Relaxed structures from a DFT study of amorphous Ta75Si25

They can include metastable forms and reference structures, such as a clean host or a free molecule. Learned potentials proposed many of the starting structures, and made any amorphous part.

A host's cell (25 Si and 75 Ta atoms), relaxed in r2SCAN with forces of up to 0.26 eV/Å left:
100
Lattice="11.7018 0.0509 0.033 0.0524 11.8795 -0.1549 0.0321 -0.152 12.2447" pbc="T T T"
Ta 2.391 4.564 0.034
Si 0.211 2.73 0.219
Ta 4.125 10.349 0.199
Ta 8.61 0.113 0.273
Ta 5.358 4.532 0.572
Si 6.597 10.669 0.745
Ta 5.87 8.09 0.784
Ta 1.786 0.789 1.12
Ta 11.608 8.089 1.077
Ta 5.484 1.136 1.237
Ta 2.97 7.384 1.369
Ta 10.075 4.603 1.526
Ta 8.682 9.161 1.528
Si 3.552 2.911 1.586
Ta 7.644 6.098 1.615
Ta 11.146 10.851 1.637
Ta 7.763 2.779 1.918
Si 0.768 5.64 1.9
Ta 10.369 1.536 2.08
Ta 2.248 10.005 2.528
Ta 0.951 2.981 2.7
Si 5.249 6.291 2.679
Ta 5.125 10.548 2.795
Ta 7.981 11.486 2.883
Ta 9.978 7.057 3.109
Ta 3.035 5.127 3.343
Ta 3.436 1.076 3.362
Ta 5.4 3.579 3.563
Ta 1.418 7.408 3.631
Ta 6.921 8.244 3.571
Si 6.049 1.106 3.716
Si 9.9 3.482 3.785
Si 11.609 9.546 3.885
Ta 0.922 0.115 4.12
Ta 7.767 4.946 4.061
Ta 4.107 8.318 4.229
Si 10.032 0.041 4.339
Ta 0.207 4.921 4.467
Ta 8.105 2.066 4.896
Ta 9.025 9.563 4.914
Si 3.492 10.998 4.906
Ta 2.168 2.921 5.176
Ta 5.569 6.233 5.303
Si 8.464 7.037 5.343
Ta 6.319 10.988 5.342
Ta 11.036 2.043 5.583
Ta 11.293 7.633 5.569
Si 4.164 4.251 5.822
Ta 4.631 1.514 5.889
Ta 1.886 9.33 5.882
Ta 9.738 4.907 6.229
Ta 2.304 6.063 6.238
Ta 11.242 10.803 6.335
Ta 6.576 8.42 6.498
Ta 6.477 3.63 6.67
Ta 8.825 0.248 6.813
Ta 1.837 0.819 6.902
Si 4.035 7.934 6.853
Ta 0.623 3.604 7.293
Ta 4.38 10.454 7.407
Ta 9.569 7.96 7.455
Ta 7.453 5.91 7.618
Si 11.64 6.23 7.777
Si 0.212 8.763 7.804
Ta 6.235 1.1 7.98
Ta 8.979 2.879 7.95
Ta 3.523 3.175 8.082
Ta 7.522 10.251 8.117
Ta 4.701 5.771 8.184
Ta 11.08 1.079 8.513
Ta 1.413 10.84 8.75
Ta 2.337 7.884 8.825
Si 3.632 0.697 8.885
Ta 5.585 8.389 9.167
Ta 10.291 10.328 9.235
Ta 1.804 5.183 9.383
Si 8.195 7.676 9.424
Si 11.122 3.51 9.462
Ta 9.453 5.403 9.454
Ta 6.617 3.508 9.597
Ta 8.4 0.572 9.714
Ta 1.535 2.1 10.043
Si 3.592 9.795 9.967
Ta 11.194 7.68 10.11
Si 4.296 4.574 10.389
Ta 5.793 11.539 10.459
Ta 6.622 6.143 10.698
Ta 4.016 7.207 11.047
Ta 7.654 9.452 11
Si 2.55 -0.064 11.05
Ta 4.245 2.044 11.164
Ta 9.658 2.525 11.289
Ta 11.381 0.214 11.413
Si 1.556 6.887 11.38
Ta 11.529 5.028 11.503
Ta 1.389 9.567 11.612
Si 6.983 1.979 11.668
Si 10.285 9.611 11.74
Si 8.09 4.402 11.888
Ta 9.185 6.994 11.954

A host's cell (25 Si and 75 Ta atoms), relaxed in r2SCAN with forces of up to 0.23 eV/Å left:
100
Lattice="12.0895 0.1548 -0.0631 0.1546 11.7384 -0.2215 -0.0629 -0.2178 12.0149" pbc="T T T"
Ta 10.734 3.788 -0.075
Si 10.421 9.854 0.162
Ta 8.253 11.326 0.171
Ta 10.629 0.856 0.526
Si 4.988 7.386 0.518
Ta 2.727 8.461 0.451
Ta 0.919 2.053 0.556
Ta 10.667 7.28 0.739
Ta 0.862 10.503 0.722
Ta 5.376 0.837 0.941
Ta 0.93 5.274 1.048
Ta 7.882 8.085 1.238
Si 4.111 10.43 1.334
Ta 8.253 2.701 1.388
Ta 3.504 3.655 1.381
Ta 6.334 5.456 1.628
Si 6.579 10.414 1.853
Si 0.872 8.033 2.133
Ta 2.758 0.899 2.154
Si 5.861 3.016 2.245
Si 11.563 3.605 2.388
Ta 9.361 5.225 2.373
Ta 3.03 6.507 2.613
Si 9.414 0.228 2.743
Ta 5.215 8.435 2.741
Ta 11.05 9.82 2.813
Ta 11.992 1.016 3.166
Si 9.6 7.678 3.216
Ta 2.083 10.226 3.153
Ta 7.078 0.881 3.383
Ta 1.883 3.56 3.394
Ta 11.914 6.349 3.45
Ta 4.828 11.01 3.76
Ta 9.642 2.593 3.962
Ta 7.274 6.854 3.95
Ta 7.947 9.779 3.959
Ta 4.59 4.547 4.14
Ta 4.545 1.945 4.242
Ta 7.328 3.933 4.198
Si 3.549 8.767 4.648
Ta 2.082 0.913 4.932
Si 4.758 6.848 4.854
Ta 1.093 8.322 4.938
Ta 11.822 4.001 5.035
Si 0.235 10.795 5.003
Ta 9.762 11.736 5.126
Ta 9.414 5.678 5.379
Ta 10.51 8.882 5.416
Ta 2.062 5.801 5.47
Si 7.761 1.845 5.64
Ta 5.911 8.949 5.81
Si 11.703 6.629 6.007
Ta 6.325 11.673 5.953
Ta 2.578 3.186 6.205
Si 8.195 7.755 6.342
Ta 2.699 10.456 6.318
Ta 11.929 1.606 6.442
Ta 6.572 5.758 6.463
Ta 5.701 2.962 6.702
Si 4.141 5.061 6.741
Si 3.986 1.005 7.05
Ta 9.437 3.119 7.006
Ta 3.731 7.757 7.172
Ta 8.523 10.111 7.315
Ta 12.031 10.512 7.595
Si 10.058 0.574 7.841
Ta 11.569 4.814 7.763
Ta 0.999 7.723 7.881
Ta 10.3 7.914 8.048
Ta 7.647 0.962 8.198
Si 1.204 2.868 8.282
Ta 4.96 10.367 8.36
Ta 2.263 5.364 8.534
Ta 8.549 5.869 8.462
Ta 6.673 8.098 8.552
Si 2.369 9.734 8.78
Ta 5.18 5.546 8.93
Ta 2.245 0.688 9.03
Ta 3.823 3.133 8.952
Ta 7.049 3.585 9.09
Si 9.663 3.828 9.543
Ta 11.399 1.906 9.572
Si 7.404 10.617 9.683
Ta 10.07 10.894 9.815
Ta 5.399 0.944 9.95
Ta 3.814 7.871 9.971
Ta 11.11 6.037 10.181
Ta 0.141 8.745 10.4
Si 0.558 11.413 10.398
Ta 8.867 8.28 10.521
Ta 1.399 3.752 10.648
Ta 8.257 1.723 10.789
Si 1.469 6.546 10.772
Ta 6.614 6.581 10.842
Ta 3.105 10.835 11.027
Si 3.324 1.782 11.333
Ta 3.652 5.323 11.385
Ta 5.791 9.459 11.393
Ta 5.732 3.297 11.546
Ta 8.506 5.024 11.593

A host's cell (25 Si and 75 Ta atoms), relaxed in r2SCAN with forces of up to 0.29 eV/Å left:
100
Lattice="11.9654 -0.1192 0.183 -0.1213 11.8921 0.0737 0.1848 0.0746 11.9739" pbc="T T T"
Si 1.183 1.331 0.287
Ta 10.134 4.472 0.285
Ta 2.025 10.675 0.332
Ta 5.549 6.286 0.683
Si 9.115 9.627 0.713
Ta 5.016 11.234 0.675
Ta 6.649 9.126 0.804
Ta 6.4 1.79 0.928
Si 9.065 1.84 0.916
Ta 1.589 3.808 1.034
Ta 8.597 6.926 0.965
Ta 10.782 11.759 1.095
Ta 7.558 4.146 1.298
Ta 3.854 8.74 1.514
Ta 4.518 3.933 1.734
Ta 11.457 6.498 1.689
Ta 3.595 1.26 2
Ta 11.263 2.544 2.193
Ta 2.727 6.164 2.248
Ta 1.159 8.69 2.429
Ta 8.011 11.254 2.442
Ta 0.981 0.434 2.837
Ta 10.571 9.397 2.852
Si 2.916 10.664 2.896
Si 5.973 0.616 3.072
Si 7.237 8.018 3.114
Si 4.921 7.185 3.172
Si 9.378 7.174 3.431
Ta 8.383 2.041 3.468
Ta 5.673 9.957 3.51
Ta 9.688 4.673 3.603
Ta 6.787 5.431 3.595
Ta 0.468 5.018 3.682
Ta 2.38 2.989 3.759
Ta 5.503 2.916 4.152
Ta 10.291 11.772 4.39
Ta 3.914 0.369 4.699
Ta 3.78 5.282 4.672
Si 1.695 7.003 4.732
Ta 3.349 8.831 4.764
Ta 0.757 10.156 4.798
Ta 8.721 9.394 4.897
Ta 11.653 2.487 4.99
Ta 11.177 7.146 5.231
Ta 7.172 0.083 5.3
Si 1.486 0.88 5.425
Si 7.887 3.923 5.405
Ta 5.807 7.628 5.556
Ta 8.328 6.493 5.876
Si 4.977 10.311 5.991
Ta 9.352 1.873 6.194
Ta 3.359 2.621 6.487
Ta 10.436 4.526 6.485
Ta 1.376 4.912 6.537
Si 6.269 2.326 6.606
Ta 5.71 4.886 6.574
Si 3.46 6.83 6.782
Si 9.156 11.234 6.75
Ta 1.208 8.494 6.994
Ta 7.168 9.751 7.175
Ta 2.538 11.148 7.227
Ta 11.66 11.214 7.214
Ta 10.04 8.714 7.344
Ta 5.185 0.171 7.711
Ta 0.445 2.06 7.65
Si 11.69 6.456 7.817
Ta 7.963 4.154 8.055
Si 3.496 4.645 8.115
Ta 4.293 8.932 8.075
Ta 7.674 0.915 8.326
Ta 7.061 7.412 8.294
Si 9.372 6.376 8.414
Si 9.907 2.38 8.627
Si 2.954 1.357 8.723
Ta 5.212 2.906 8.989
Ta 2.039 6.533 9.093
Si 11.394 9.612 9.308
Ta 9.924 11.707 9.301
Ta 10.999 4.506 9.384
Ta 5.306 5.916 9.473
Ta 1.778 3.391 9.636
Ta 1.851 9.343 9.649
Ta 0.941 0.093 9.941
Ta 6.497 10.215 9.877
Ta 3.805 11.237 10.074
Ta 8.965 8.824 10.184
Si 6.156 0.87 10.441
Ta 11.186 7.106 10.44
Ta 8.304 2.76 10.629
Ta 8.242 5.604 10.611
Si 6.777 7.693 10.779
Ta 4.312 8.492 10.787
Ta 11.203 2.117 11.028
Si 0.718 5.299 11.114
Ta 3.479 5.004 11.171
Ta 3.847 1.996 11.306
Si 5.995 4.061 11.324
Ta 8.275 11.801 11.509
Ta 1.919 7.529 11.901
Ta 11.684 9.355 11.912

A host's cell (25 Si and 75 Ta atoms), relaxed in r2SCAN with forces of up to 0.22 eV/Å left:
100
Lattice="11.9145 -0.157 -0.0767 -0.1555 12.0819 0.0003 -0.0764 0.0006 11.849" pbc="T T T"
Ta 1.996 2.449 0.355
Ta 1.615 8.572 0.425
Ta 6.256 8.613 0.395
Ta 9.98 2.567 0.45
Si 0.292 6.348 0.56
Ta 2.753 5.124 0.752
Si 0.276 4.088 1.147
Ta 7.012 11.19 1.094
Si 4.975 0.508 1.168
Ta 9.902 11.569 1.392
Ta 7.834 4.015 1.481
Ta 3.759 7.592 1.73
Ta 0.729 11.073 1.696
Ta 10.988 8.135 1.758
Ta 3.954 10.352 1.809
Si 0.081 1.472 1.9
Ta 4.759 2.973 1.944
Ta 5.722 5.809 1.977
Si 8.055 1.355 2.142
Ta 8.342 6.91 2.184
Si 8.504 9.464 2.223
Ta 10.43 4.98 2.48
Ta 2.776 0.835 2.673
Ta 1.253 6.395 3.034
Ta 1.451 3.332 3.307
Si 3.58 5.016 3.281
Ta 6.038 9.245 3.301
Si 10.753 10.105 3.449
Ta 10.103 2.365 3.473
Ta 5.861 0.229 3.603
Ta 1.921 9.217 3.603
Si 10.181 6.92 4.031
Ta 8.489 11.54 3.968
Si 6.612 6.854 4.14
Ta 0.125 0.402 4.291
Ta 7.247 2.613 4.255
Ta 4.279 2.57 4.507
Ta 4.074 7.32 4.53
Ta 8.449 5.168 4.788
Ta 8.452 8.646 4.759
Ta 3.402 11.304 4.773
Ta 11.6 5.157 5.126
Ta 11.742 8.377 5.248
Si -0.017 2.743 5.542
Ta 2.459 4.641 5.536
Ta 5.458 4.982 5.547
Si 1.76 7.029 5.5
Ta 5.623 10.217 5.939
Si 7.314 0.415 5.977
Ta 2.288 1.582 5.959
Ta 10.33 10.65 5.987
Si 1.181 10.886 6.029
Ta 9.674 1.143 6.272
Ta 4.972 0.998 6.642
Ta 6.411 7.482 6.6
Ta 2.995 8.925 6.643
Ta 10.04 3.846 6.928
Ta 7.035 3.007 6.987
Ta 9.799 7.24 6.962
Si 3.943 3.473 7.336
Si 7.883 5.434 7.384
Ta 7.945 9.831 7.371
Ta 0.263 0.868 7.472
Ta 3.44 6.349 7.72
Ta 1.081 3.723 7.81
Ta 0.614 6.543 7.803
Ta -0.012 9.542 7.969
Ta 3.094 11.25 7.953
Si 5.825 11.198 8.25
Ta 7.763 0.932 8.692
Ta 5.672 5.28 8.734
Ta 10.092 11.597 8.794
Ta 5.183 8.783 8.912
Si 10.013 5.41 9.005
Ta 2.604 1.562 9.136
Si 9.632 9.04 9.15
Ta 5.439 2.338 9.175
Ta 7.778 7.281 9.35
Ta 10.012 2.483 9.389
Ta 2.173 8.928 9.435
Si 0.907 11.438 9.398
Ta 3.104 4.211 9.786
Ta 7.8 4.022 9.943
Ta 11.269 7.346 10.165
Ta 7.652 10.478 10.172
Si 1.834 6.483 10.26
Ta 0.268 4.289 10.408
Ta 5.042 11.426 10.689
Ta 4.411 6.729 10.829
Si 9.199 0.444 10.947
Ta -0.067 1.009 10.995
Ta 11.36 10.011 10.994
Si 4.161 1.817 11.23
Si 3.866 9.229 11.319
Ta 5.375 4.152 11.465
Ta 2.425 11.537 11.46
Ta 6.932 1.662 11.567
Ta 9.695 5.459 11.633
Si 7.134 6.174 11.67
Ta 8.919 8.457 11.686
